Relaxed structures from a DFT study of a Si vacancy near the interface of SiO2 on the polar faces of 4H-SiC

They can include metastable forms and reference structures, such as a clean host or a free molecule. Learned potentials proposed many of the starting structures, and made any amorphous part.

A periodic cell (C91H8O63Si119, charge -1, net moment 1 μB), relaxed in r2SCAN:
281
Lattice="11.0972 0 0 -0.4268 11.089 0 -0.8096 0.6209 25.9901" pbc="T T T"
C 4.081 4.582 0.431
C 0.919 5.245 0.585
C 4.917 1.596 0.654
C 6.145 6.837 0.71
C 3.145 7.528 0.678
C 8.262 9.012 0.718
C 10.833 0.098 0.769
C 7.92 1.022 0.76
C 1.874 2.355 0.752
C 9.966 3.033 0.764
C 9.16 6.047 0.81
C 0.173 8.265 0.809
C 2.301 10.504 0.785
C 6.976 3.898 0.861
C 5.272 9.735 0.865
Si 2.683 5.663 1.121
Si 3.616 2.897 1.229
Si 0.579 3.569 1.339
Si 7.006 10.295 1.294
Si 1.453 0.637 1.382
Si 6.559 2.167 1.379
Si 8.706 4.308 1.402
Si 5.665 5.153 1.359
Si -0.221 6.544 1.401
Si 7.842 7.304 1.363
Si 4.84 7.981 1.415
Si 1.894 8.74 1.38
Si 9.979 9.482 1.384
Si 4.015 11.002 1.384
Si 9.609 1.355 1.492
C 3.596 2.993 3.15
C 0.594 3.648 3.214
C 7.889 7.332 3.243
C 7.028 10.323 3.209
C 1.475 0.658 3.261
C 9.6 1.404 3.33
C 6.555 2.193 3.263
C 8.701 4.364 3.271
C 5.616 5.292 3.31
C -0.235 6.555 3.267
C 4.893 7.886 3.337
C 1.926 8.69 3.265
C 10.011 9.523 3.265
C 4.024 11.01 3.263
Si 2.291 4.458 3.638
Si 6.153 0.446 3.873
Si 3.178 1.227 3.853
Si 0.229 1.928 3.902
Si 8.281 2.644 3.893
Si 5.256 3.471 3.867
Si 10.422 4.847 3.876
Si 7.428 5.626 3.871
Si 9.603 7.802 3.88
Si 6.608 8.567 3.858
Si 3.61 9.23 3.901
Si 0.644 9.99 3.887
Si 8.737 10.763 3.9
C 4.845 6.474 4.024
Si 1.501 6.901 3.955
C 4.551 6.391 5.571
C 2.362 4.164 5.693
C 6.176 0.433 5.766
C 3.192 1.199 5.759
C 0.217 1.924 5.783
C 8.303 2.647 5.777
C 5.318 3.406 5.761
C 10.454 4.868 5.764
C 7.469 5.614 5.758
C 1.479 7.11 5.822
C 9.599 7.822 5.772
C 6.62 8.593 5.752
C 3.613 9.313 5.787
C 0.635 10.047 5.782
C 8.742 10.777 5.784
Si 0.679 3.663 6.349
Si 5.755 5.136 6.348
Si 2.797 5.867 6.308
Si 1.492 0.694 6.393
Si 9.598 1.42 6.38
Si 6.589 2.159 6.378
Si 3.603 2.935 6.365
Si 8.748 4.377 6.372
Si -0.211 6.594 6.392
Si 7.884 7.346 6.371
Si 4.915 8.09 6.362
Si 1.909 8.818 6.415
Si 10.025 9.547 6.398
Si 7.033 10.304 6.399
Si 4.039 11.047 6.388
C 0.663 3.653 8.249
C 5.739 5.139 8.24
C 1.492 0.693 8.293
C 9.594 1.415 8.26
C 6.594 2.148 8.266
C 3.626 2.909 8.285
C 8.746 4.377 8.256
C 2.802 5.871 8.251
C -0.205 6.598 8.268
C 7.88 7.352 8.251
C 4.904 8.079 8.265
C 1.921 8.823 8.304
C 10.026 9.555 8.289
C 7.03 10.303 8.295
C 4.045 11.043 8.293
Si 10.061 3.131 8.848
Si 7.006 3.88 8.836
Si 9.176 6.13 8.841
Si 7.89 0.942 8.917
Si 4.892 1.676 8.936
Si 1.924 2.426 8.918
Si 4.049 4.631 8.909
Si 1.083 5.369 8.891
Si 6.18 6.852 8.891
Si 3.206 7.585 8.912
Si 0.211 8.319 8.91
Si 8.312 9.067 8.909
Si 5.322 9.806 8.919
Si 2.344 10.547 8.924
Si -0.649 11.288 8.909
C 10.066 3.116 10.717
C 6.997 3.869 10.693
C 9.174 6.137 10.692
C 7.892 0.943 10.834
C 1.921 2.428 10.834
C 4.053 4.629 10.828
C 1.073 5.364 10.817
C 6.18 6.849 10.795
C 3.208 7.587 10.828
C 0.206 8.315 10.804
C 8.309 9.065 10.809
C 5.322 9.803 10.832
C 2.339 10.546 10.816
C -0.654 11.293 10.808
C 4.893 1.669 10.874
Si 8.745 4.372 11.112
Si 1.485 0.697 11.418
Si 5.783 5.111 11.396
Si -0.241 6.578 11.401
Si 7.895 7.317 11.399
Si 1.911 8.818 11.425
Si 10.027 9.562 11.407
Si 7.033 10.299 11.448
Si 9.602 1.446 11.458
Si 6.618 2.183 11.455
Si 3.614 2.92 11.501
Si 0.62 3.642 11.456
Si 2.78 5.863 11.458
Si 4.914 8.078 11.47
Si 4.034 11.018 11.485
C 8.75 4.352 12.839
C 1.488 0.695 13.28
C 5.827 5.096 13.283
C -0.271 6.549 13.309
C 7.913 7.287 13.3
C 1.891 8.813 13.305
C 10.028 9.575 13.281
C 7.032 10.296 13.342
C 9.596 1.468 13.446
C 6.631 2.192 13.396
C 0.577 3.642 13.419
C 2.796 5.875 13.37
C 4.931 8.07 13.42
C 4.03 10.996 13.412
C 3.595 2.936 13.472
Si 7.648 5.454 13.812
Si 8.367 2.894 13.896
Si 10.208 4.808 13.863
Si 4.566 6.313 13.936
Si 1.433 7.088 13.906
Si 9.61 7.83 13.86
Si 0.63 10.061 13.898
Si 8.741 10.793 13.946
Si 6.179 0.443 13.974
Si 3.174 1.163 13.975
Si 0.238 1.891 14.007
Si 5.358 3.427 13.973
Si 2.259 4.21 14.048
Si 6.674 8.542 13.977
Si 3.568 9.231 14.043
C 8.732 4.423 15.164
H 1.273 7.162 15.354
O 9.552 7.96 15.494
O 0.683 10.225 15.548
O 6.059 0.445 15.592
O 2.968 1.042 15.611
O 5.517 3.633 15.61
O 4.798 6.173 15.57
O 7 8.577 15.614
O 8.745 10.532 15.582
O 0.439 1.674 15.673
O 2.005 4.488 15.669
O 3.337 8.953 15.665
Si 8.499 9.019 16.146
Si 1.542 0.558 16.238
H 8.713 4.464 16.251
Si 5.191 4.921 16.535
H 10.393 1.742 17.107
Si 2.404 5.135 17.108
O 2.445 6.752 17.11
Si 3.086 8.247 17.119
Si 6.222 0.744 17.156
O 7.442 1.786 17.328
O 3.886 4.575 17.425
O 6.281 5.283 17.669
O 8.767 8.956 17.715
O 4.883 1.435 17.771
O 4.55 8.171 17.79
O 1.228 11.504 17.841
O 6.094 10.397 17.862
O 10.006 1.51 17.964
O 2.099 9.107 18.075
O 1.498 4.574 18.326
Si 8.6 2.14 18.4
O 8.724 3.762 18.531
Si 5.588 9.061 18.636
O 8.955 6.469 18.705
Si 8.4 7.978 18.946
O 6.787 8.06 19.049
Si 1.482 10.322 18.953
Si 4.557 2.206 19.165
O 2.996 2.603 19.286
Si 5.888 5.031 19.264
O 5.498 3.473 19.415
Si 8.707 5.066 19.496
Si 1.877 3.7 19.655
H 4.835 5.922 19.741
O 0.071 10.004 19.663
O 8.148 1.431 19.785
O 4.855 9.556 19.971
O 7.232 5.225 20.146
O 0.524 2.982 20.185
O 2.509 10.664 20.179
O 4.963 1.161 20.321
O 9.059 8.57 20.282
O 9.806 4.852 20.652
Si 4.062 10.754 20.687
Si -0.998 9.674 20.835
O 2.417 4.658 20.871
Si 8.662 1.143 21.289
Si -0.513 3.579 21.297
O 9.252 10.968 21.311
O 9.521 2.453 21.72
O 1.002 6.67 21.781
O -0.231 9.009 22.095
O 7.347 0.897 22.219
Si 1.643 5.234 22.189
O 4.531 10.624 22.229
O 0.416 4.18 22.498
Si 0.138 7.602 22.789
Si 5.617 11.494 23.086
O 9.857 6.799 23.157
O 2.559 5.497 23.487
O 5.198 1.541 23.813
O 8.699 4.428 24.057
O 1.079 7.848 24.091
O 4.093 3.647 24.173
O 9.683 2.007 24.317
O 5.115 5.956 24.285
O 3.885 8.103 24.292
O 6.634 8.247 24.286
O 8.69 10.354 24.344
O 6.144 10.649 24.341
O -0.022 11.244 24.347
O 2.625 1.51 24.381
Si 9.468 5.849 24.413
O 2.331 10.031 24.363
Si 3.714 5.134 24.58
Si 4.065 2.167 24.758
Si 5.297 7.478 24.835
Si 2.394 8.476 24.819
Si 7.296 9.654 24.861
Si 1.48 11.262 24.933
Si 9.605 11.616 24.901
Si 8.716 3.108 25.039
O -0.21 5.583 25.16
O 7.36 2.141 25.343
O 8.471 6.737 25.341
H 0.992 2.976 25.646
H -0.635 8.864 25.703
H 6.155 4.555 25.755
H 4.416 10.306 25.761

A periodic cell (C91H8O63Si119), relaxed in r2SCAN:
281
Lattice="11.0972 0 0 -0.4268 11.089 0 -0.8096 0.6209 25.9901" pbc="T T T"
C 4.061 4.575 0.445
C 4.916 1.585 0.643
C 0.901 5.239 0.6
C 1.863 2.349 0.743
C 6.134 6.835 0.719
C 3.129 7.516 0.701
C 8.252 9.01 0.716
C 10.825 0.095 0.765
C 7.909 1.019 0.758
C 9.95 3.028 0.766
C 9.152 6.048 0.811
C 0.166 8.267 0.807
C 2.296 10.508 0.777
C 6.958 3.902 0.87
C 5.262 9.724 0.868
Si 2.664 5.658 1.11
Si 3.614 2.87 1.208
Si 0.558 3.551 1.333
Si 6.997 10.291 1.29
Si 1.442 0.632 1.375
Si 6.552 2.165 1.377
Si 8.693 4.309 1.398
Si 5.646 5.159 1.367
Si -0.231 6.547 1.396
Si 7.834 7.305 1.36
Si 4.834 7.974 1.426
Si 1.883 8.757 1.368
Si 9.969 9.482 1.379
Si 4.011 10.998 1.377
Si 9.597 1.347 1.489
C 3.608 2.947 3.133
C 0.584 3.624 3.213
C 7.888 7.329 3.243
C 7.02 10.32 3.207
C 1.469 0.662 3.255
C 9.59 1.398 3.327
C 6.553 2.197 3.262
C 8.694 4.371 3.268
C 5.553 5.304 3.321
C -0.198 6.551 3.266
C 1.928 8.744 3.253
C 10.009 9.521 3.261
C 4.029 11.01 3.258
C 4.877 7.877 3.355
Si 2.317 4.303 3.621
Si 6.155 0.45 3.876
Si 3.177 1.198 3.854
Si 0.214 1.911 3.904
Si 8.279 2.645 3.894
Si 5.258 3.466 3.875
Si 10.424 4.845 3.876
Si 7.417 5.632 3.879
Si 1.509 7.028 3.93
Si 9.607 7.803 3.885
Si 6.611 8.569 3.868
Si 3.619 9.253 3.909
Si 0.633 10.011 3.889
Si 8.729 10.758 3.902
C 4.783 6.485 4.05
C 4.566 6.405 5.579
C 2.366 4.183 5.651
C 6.179 0.437 5.765
C 3.192 1.202 5.755
C 0.218 1.925 5.78
C 8.305 2.649 5.774
C 5.32 3.407 5.759
C 10.455 4.869 5.756
C 7.469 5.616 5.757
C 1.504 7.109 5.79
C 9.606 7.821 5.769
C 6.625 8.597 5.754
C 3.619 9.323 5.787
C 0.638 10.048 5.779
C 8.744 10.777 5.782
Si 0.673 3.666 6.341
Si 2.811 5.873 6.32
Si 1.493 0.695 6.399
Si 9.598 1.421 6.384
Si 6.594 2.159 6.383
Si 3.611 2.935 6.361
Si 8.748 4.377 6.374
Si 5.761 5.136 6.357
Si -0.204 6.591 6.383
Si 7.888 7.348 6.377
Si 4.921 8.104 6.374
Si 1.92 8.828 6.416
Si 10.027 9.549 6.402
Si 7.037 10.308 6.405
Si 4.044 11.055 6.397
C 0.671 3.655 8.235
C 5.742 5.142 8.239
C 2.804 5.871 8.243
C 7.885 7.355 8.249
C 1.494 0.694 8.291
C 9.597 1.416 8.258
C 6.596 2.152 8.264
C 3.624 2.915 8.272
C 8.751 4.38 8.25
C -0.195 6.601 8.254
C 4.908 8.084 8.266
C 1.925 8.823 8.297
C 10.029 9.556 8.286
C 7.033 10.306 8.295
C 4.048 11.047 8.292
Si 10.065 3.133 8.845
Si 7.01 3.883 8.838
Si 9.182 6.133 8.838
Si 7.893 0.945 8.921
Si 4.895 1.681 8.937
Si 1.927 2.428 8.918
Si 4.053 4.632 8.912
Si 1.085 5.37 8.892
Si 6.185 6.855 8.895
Si 3.211 7.588 8.915
Si 0.215 8.322 8.911
Si 8.315 9.07 8.913
Si 5.326 9.811 8.925
Si 2.347 10.55 8.925
Si -0.647 11.29 8.912
C 10.072 3.118 10.71
C 7.002 3.872 10.691
C 9.18 6.14 10.685
C 7.896 0.946 10.832
C 1.924 2.431 10.828
C 4.056 4.631 10.823
C 1.076 5.365 10.811
C 6.184 6.851 10.792
C 3.211 7.588 10.823
C 0.21 8.317 10.799
C 8.313 9.067 10.807
C 5.326 9.806 10.831
C 2.342 10.547 10.812
C -0.651 11.296 10.805
C 4.895 1.674 10.869
Si 8.751 4.374 11.111
Si 1.488 0.698 11.418
Si 5.788 5.114 11.398
Si -0.237 6.58 11.402
Si 7.9 7.32 11.4
Si 1.914 8.82 11.426
Si 10.03 9.564 11.408
Si 9.606 1.448 11.46
Si 6.621 2.186 11.457
Si 3.617 2.923 11.503
Si 0.624 3.644 11.457
Si 2.784 5.864 11.459
Si 4.918 8.081 11.472
Si 7.037 10.302 11.451
Si 4.037 11.021 11.486
C 8.755 4.354 12.835
C 1.492 0.697 13.276
C 5.831 5.098 13.28
C -0.267 6.55 13.306
C 7.918 7.289 13.296
C 1.895 8.814 13.302
C 10.033 9.577 13.278
C 7.037 10.298 13.341
C 9.601 1.471 13.442
C 6.635 2.194 13.392
C 0.581 3.644 13.414
C 2.8 5.877 13.367
C 4.935 8.072 13.417
C 4.034 10.999 13.409
C 3.598 2.938 13.468
Si 7.653 5.455 13.811
Si 8.371 2.896 13.895
Si 10.212 4.81 13.862
Si 4.57 6.315 13.936
Si 1.438 7.09 13.906
Si 9.614 7.832 13.86
Si 0.634 10.063 13.897
Si 8.745 10.795 13.946
Si 6.182 0.445 13.975
Si 3.178 1.165 13.975
Si 0.242 1.893 14.006
Si 5.362 3.429 13.973
Si 2.263 4.212 14.048
Si 6.679 8.544 13.977
Si 3.572 9.232 14.044
C 8.736 4.425 15.161
H 1.276 7.164 15.353
O 9.557 7.962 15.491
O 0.687 10.228 15.544
O 6.059 0.446 15.59
O 2.971 1.044 15.608
O 5.522 3.634 15.606
O 4.802 6.173 15.567
O 7.005 8.578 15.611
O 8.75 10.534 15.58
O 0.444 1.676 15.669
O 2.006 4.49 15.666
O 3.34 8.951 15.661
Si 8.504 9.021 16.147
Si 1.545 0.56 16.238
H 8.716 4.465 16.247
Si 5.194 4.921 16.535
H 10.399 1.745 17.11
Si 2.406 5.134 17.107
O 2.448 6.751 17.106
Si 3.089 8.246 17.119
Si 6.225 0.742 17.155
O 7.445 1.785 17.324
O 3.887 4.572 17.421
O 6.283 5.283 17.668
O 8.774 8.957 17.715
O 4.887 1.432 17.773
O 4.554 8.171 17.788
O 1.229 11.506 17.84
O 6.1 10.395 17.858
O 10.01 1.509 17.964
O 2.1 9.106 18.071
O 1.501 4.572 18.326
Si 8.603 2.14 18.396
O 8.726 3.761 18.528
Si 5.593 9.06 18.632
O 8.96 6.469 18.7
Si 8.405 7.976 18.944
Si 1.484 10.322 18.95
O 6.793 8.059 19.047
Si 4.562 2.205 19.166
O 3.001 2.6 19.289
Si 5.891 5.031 19.263
O 5.503 3.473 19.416
Si 8.709 5.066 19.491
Si 1.88 3.696 19.652
H 4.837 5.921 19.74
O 0.076 10.003 19.666
O 8.149 1.43 19.782
O 4.864 9.555 19.97
O 7.236 5.227 20.145
O 0.527 2.979 20.187
O 2.513 10.662 20.176
O 4.968 1.16 20.325
O 9.064 8.566 20.283
O 9.807 4.851 20.65
Si 4.064 10.751 20.679
Si -0.996 9.674 20.832
O 2.417 4.655 20.873
Si 8.665 1.141 21.282
Si -0.515 3.577 21.291
O 9.255 10.966 21.315
O 9.521 2.451 21.724
O 1.008 6.674 21.781
O -0.234 9.011 22.102
O 7.353 0.89 22.22
Si 1.636 5.231 22.181
O 4.526 10.619 22.228
O 0.408 4.183 22.499
Si 0.136 7.602 22.783
Si 5.618 11.489 23.072
O 9.864 6.789 23.163
O 2.544 5.495 23.493
O 5.204 1.544 23.802
O 8.69 4.433 24.07
O 1.064 7.836 24.104
O 4.087 3.646 24.186
O 9.672 2.006 24.319
O 5.104 5.949 24.304
O 3.872 8.092 24.309
O 6.626 8.238 24.296
O 8.684 10.347 24.346
O 6.134 10.646 24.34
O -0.029 11.245 24.345
O 2.627 1.503 24.371
Si 9.472 5.846 24.416
O 2.322 10.019 24.377
Si 3.698 5.132 24.575
Si 4.068 2.157 24.743
Si 5.288 7.474 24.841
Si 2.378 8.464 24.82
Si 7.286 9.652 24.855
Si 1.474 11.262 24.923
Si 9.596 11.613 24.892
Si 8.702 3.105 25.036
O -0.209 5.568 25.181
O 7.345 2.143 25.345
O 8.491 6.753 25.348
H 0.979 2.969 25.636
H -0.643 8.865 25.7
H 6.129 4.568 25.765
H 4.407 10.287 25.764

A periodic cell (C91H8O63Si119, charge -4), relaxed in r2SCAN:
281
Lattice="11.0972 0 0 -0.4268 11.089 0 -0.8096 0.6209 25.9901" pbc="T T T"
C 4.064 4.629 0.509
C 3.169 7.622 0.633
C 7.959 1.026 0.749
C 4.935 1.633 0.652
C 7.04 3.881 0.735
C 0.984 5.291 0.689
C 6.154 6.856 0.709
C 8.276 9.017 0.713
C 5.301 9.813 0.749
C 10.851 0.103 0.771
C 1.891 2.375 0.769
C 10.019 3.045 0.782
C 9.184 6.061 0.829
C 0.184 8.279 0.814
C 2.318 10.553 0.762
Si 2.747 5.846 1.218
Si 3.631 2.911 1.257
Si 7.017 10.307 1.297
Si 1.467 0.658 1.393
Si 6.603 2.183 1.363
Si 0.619 3.586 1.4
Si 8.725 4.311 1.407
Si 5.742 5.122 1.369
Si 7.837 7.303 1.38
Si 4.873 8.076 1.409
Si 1.905 8.798 1.363
Si 9.983 9.483 1.394
Si 4.045 11.032 1.379
Si 9.63 1.362 1.507
Si -0.208 6.562 1.452
C 2.567 5.793 3.015
C 6.597 2.115 3.245
C 3.622 2.906 3.165
C 5.828 5.007 3.153
C 7.857 7.312 3.246
C 4.901 8.199 3.186
C 1.904 8.801 3.237
C 7.054 10.302 3.205
C 1.468 0.66 3.269
C 9.605 1.378 3.339
C 0.617 3.579 3.276
C 8.76 4.346 3.276
C -0.253 6.58 3.306
C 9.998 9.514 3.271
C 4.017 11.055 3.252
Si 6.171 0.407 3.845
Si 3.192 1.2 3.844
Si 5.325 3.439 3.814
Si 2.362 4.186 3.777
Si 7.373 5.571 3.83
Si 1.541 7.028 3.808
Si 6.522 8.534 3.818
Si 3.644 9.262 3.841
Si 0.209 1.891 3.914
Si 8.291 2.631 3.877
Si 10.455 4.836 3.879
Si 9.552 7.787 3.882
Si 0.629 10.008 3.872
Si 8.72 10.743 3.89
C 5.317 3.376 5.747
C 2.344 4.129 5.727
C 1.494 7.065 5.741
C 6.587 8.559 5.745
C 6.17 0.409 5.76
C 3.183 1.174 5.765
C 0.2 1.892 5.803
C 8.297 2.626 5.777
C 10.444 4.843 5.778
C 7.443 5.587 5.752
C 9.579 7.802 5.781
C 3.607 9.302 5.765
C 0.62 10.024 5.781
C 8.723 10.751 5.787
C 4.457 6.342 5.91
Si 5.693 5.142 6.321
Si 2.814 5.858 6.34
Si -0.204 6.575 6.348
Si 7.847 7.316 6.339
Si 4.87 8.013 6.329
Si 1.486 0.664 6.386
Si 9.577 1.392 6.372
Si 6.575 2.14 6.357
Si 3.617 2.908 6.353
Si 0.656 3.635 6.359
Si 8.719 4.365 6.354
Si 1.919 8.779 6.358
Si 10.009 9.523 6.383
Si 7.005 10.258 6.377
Si 4.033 11.011 6.368
C 7.859 7.327 8.248
C 1.48 0.666 8.301
C 9.578 1.388 8.268
C 6.585 2.123 8.271
C 3.614 2.887 8.29
C 0.643 3.624 8.268
C 8.733 4.35 8.265
C 5.745 5.092 8.277
C 2.736 5.834 8.313
C -0.217 6.577 8.257
C 4.891 8.085 8.3
C 1.906 8.792 8.286
C 10.011 9.531 8.293
C 7.015 10.278 8.299
C 4.035 11.022 8.297
Si 10.041 3.106 8.841
Si 6.991 3.856 8.84
Si 9.158 6.111 8.818
Si 7.872 0.913 8.903
Si 4.881 1.654 8.921
Si 1.914 2.402 8.909
Si 4.036 4.618 8.898
Si 1.054 5.345 8.906
Si 6.152 6.825 8.871
Si 3.196 7.556 8.898
Si 0.201 8.293 8.888
Si 8.291 9.038 8.891
Si 5.307 9.78 8.918
Si 2.335 10.515 8.902
Si -0.663 11.261 8.897
C 10.051 3.09 10.724
C 6.99 3.838 10.714
C 9.158 6.115 10.689
C 7.879 0.918 10.84
C 1.907 2.406 10.843
C 4.036 4.606 10.842
C 1.041 5.337 10.845
C 6.164 6.827 10.803
C 3.19 7.566 10.839
C 0.192 8.291 10.805
C 8.294 9.042 10.812
C 2.327 10.521 10.817
C -0.667 11.269 10.812
C 4.88 1.65 10.882
C 5.311 9.791 10.85
Si 8.732 4.349 11.106
Si 1.473 0.672 11.408
Si 9.587 1.421 11.444
Si 6.606 2.159 11.449
Si 5.77 5.088 11.385
Si 2.761 5.84 11.448
Si -0.262 6.556 11.397
Si 7.877 7.295 11.386
Si 1.897 8.794 11.416
Si 10.012 9.537 11.395
Si 7.019 10.277 11.441
Si 3.602 2.901 11.492
Si 0.602 3.618 11.454
Si 4.899 8.059 11.454
Si 4.022 10.999 11.476
C 8.741 4.337 12.84
C 1.475 0.673 13.285
C 5.814 5.076 13.29
C -0.288 6.532 13.32
C 7.899 7.269 13.305
C 1.876 8.794 13.31
C 10.014 9.556 13.284
C 7.021 10.276 13.349
C 6.619 2.171 13.406
C 0.564 3.621 13.434
C 2.78 5.855 13.379
C 4.916 8.052 13.427
C 4.016 10.979 13.42
C 9.583 1.449 13.451
C 3.581 2.917 13.484
Si 7.634 5.436 13.808
Si 8.355 2.876 13.891
Si 10.196 4.791 13.864
Si 4.551 6.296 13.928
Si 1.419 7.069 13.905
Si 9.594 7.812 13.859
Si 0.616 10.04 13.894
Si 8.728 10.776 13.94
Si 6.168 0.423 13.97
Si 3.161 1.145 13.972
Si 0.223 1.871 14.002
Si 5.346 3.408 13.97
Si 2.248 4.191 14.049
Si 6.658 8.523 13.972
Si 3.555 9.215 14.036
C 8.718 4.403 15.166
H 1.26 7.146 15.355
O 9.537 7.945 15.501
O 6.056 0.421 15.598
O 2.955 1.024 15.615
O 5.505 3.616 15.617
O 4.781 6.162 15.574
O 6.983 8.563 15.62
O 0.668 10.204 15.554
O 8.733 10.52 15.585
O 0.422 1.652 15.679
O 2.002 4.472 15.684
O 3.325 8.949 15.671
Si 8.483 9.007 16.138
Si 1.528 0.539 16.231
H 8.696 4.442 16.253
Si 5.185 4.911 16.527
Si 6.212 0.747 17.15
H 10.38 1.726 17.073
Si 2.404 5.128 17.111
O 2.446 6.746 17.124
Si 3.078 8.245 17.118
O 7.435 1.787 17.331
O 3.886 4.572 17.437
O 4.872 1.456 17.747
O 6.276 5.28 17.663
O 8.748 8.957 17.712
O 4.541 8.178 17.798
O 1.222 11.494 17.839
O 10.005 1.525 17.945
O 6.073 10.412 17.889
O 2.092 9.097 18.087
O 1.503 4.585 18.342
Si 8.6 2.145 18.394
O 8.719 3.768 18.53
O 8.942 6.477 18.707
Si 5.571 9.069 18.651
Si 8.387 7.987 18.948
Si 1.475 10.32 18.957
Si 4.549 2.211 19.149
O 6.773 8.066 19.056
O 2.991 2.611 19.288
Si 5.883 5.031 19.255
O 5.496 3.473 19.411
Si 8.704 5.07 19.498
Si 1.881 3.715 19.676
H 4.831 5.922 19.733
O 0.06 10.004 19.659
O 8.159 1.436 19.777
O 4.835 9.548 19.99
O 7.225 5.226 20.14
O 0.523 2.998 20.192
O 2.502 10.671 20.18
O 4.965 1.154 20.283
O 9.044 8.583 20.278
O 9.807 4.864 20.646
Si 4.055 10.764 20.701
Si -1.003 9.677 20.844
O 2.43 4.659 20.891
Si 8.659 1.157 21.293
Si -0.511 3.598 21.313
O 9.249 10.979 21.299
O 9.519 2.47 21.705
O 1.02 6.676 21.767
O -0.23 9.002 22.079
O 7.33 0.935 22.19
Si 1.659 5.249 22.219
O 4.527 10.673 22.232
O 0.423 4.194 22.499
Si 0.178 7.612 22.804
Si 5.622 11.535 23.106
O 9.922 6.79 23.193
O 2.544 5.511 23.521
O 5.212 1.594 23.815
O 8.804 4.434 24.069
O 1.144 7.897 24.054
O 4.083 3.697 24.201
O 9.752 2.022 24.305
O 5.069 5.997 24.295
O 3.927 8.181 24.263
O 6.654 8.259 24.27
O 2.347 10.095 24.309
O 8.708 10.371 24.332
O 6.185 10.659 24.3
O -0.003 11.254 24.329
O 2.638 1.558 24.355
Si 9.54 5.859 24.479
Si 3.69 5.172 24.665
Si 4.07 2.214 24.782
Si 2.444 8.554 24.812
Si 5.307 7.51 24.862
Si 7.318 9.657 24.87
Si 1.498 11.308 24.926
Si 9.63 11.624 24.913
Si 8.791 3.113 25.065
O -0.141 5.63 25.24
O 7.455 2.111 25.323
O 8.499 6.74 25.35
H 6.305 4.453 25.634
H 0.997 3.012 25.665
H -0.647 8.851 25.709
H 4.464 10.501 25.65
